Relaxed surfaces of Ba2HfO4 (I4/mmm)

Miller indices refer to the conventional cell with roughly a = 4.2 Å, c = 13.3 Å. A slab's termination, or an adsorbate's site, needn't be the most stable one. Unless it was free, the lattice is the bulk crystal's, which may come from another functional.

A (001) slab with F added as an adsorbate (8 Ba, 1 F, 4 Hf and 16 O atoms, net moment 1 μB), relaxed in r2SCAN with the first 18 atoms held:
29
Lattice="4.1662 4.1662 0 -4.1662 4.1662 0 0 0 26.7497" pbc="T T F"
O 0 0 6.677
O 0 4.166 6.677
Ba -2.083 2.083 6.774
Ba 2.083 2.083 6.774
Hf 0 0 8.734
O 0 2.083 8.738
O -2.083 4.166 8.738
Hf 0 4.166 8.734
O 2.083 4.166 8.738
O 0 6.249 8.738
Ba -2.083 2.083 10.754
Ba 2.083 2.083 10.754
O 0 0 10.862
O 0 4.166 10.862
O -2.083 2.083 13.387
O 2.083 2.083 13.387
Ba 0 0 13.496
Ba 0 4.166 13.496
Hf -2.068 2.084 15.417
O -0.017 2.083 15.432
O -2.096 4.159 15.482
O 2.068 4.176 15.481
Hf -2.073 6.25 15.571
O 0.032 6.252 15.644
O -1.602 2.085 17.524
O 1.876 2.086 17.542
Ba -4.053 4.118 17.678
Ba 0.114 4.218 17.678
F 0.534 6.252 19.074

A (001) slab (8 Ba, 4 Hf and 16 O atoms), relaxed in r2SCAN with the first 18 atoms held:
28
Lattice="4.1662 4.1662 0 -4.1662 4.1662 0 0 0 26.7497" pbc="T T F"
O 0 0 6.677
O 0 4.166 6.677
Ba -2.083 2.083 6.774
Ba 2.083 2.083 6.774
Hf 0 0 8.734
O 0 2.083 8.738
O -2.083 4.166 8.738
Hf 0 4.166 8.734
O 2.083 4.166 8.738
O 0 6.249 8.738
Ba -2.083 2.083 10.754
Ba 2.083 2.083 10.754
O 0 0 10.862
O 0 4.166 10.862
O -2.083 2.083 13.387
O 2.083 2.083 13.387
Ba 0 0 13.496
Ba 0 4.166 13.496
Hf -2.081 2.085 15.518
O 0.003 2.079 15.515
O -2.072 4.168 15.505
O 2.081 4.168 15.522
Hf -2.08 6.251 15.517
O 0.003 6.258 15.512
Ba -4.156 4.167 17.477
Ba -0.009 4.166 17.478
O -2.08 2.11 17.574
O -2.07 6.236 17.574
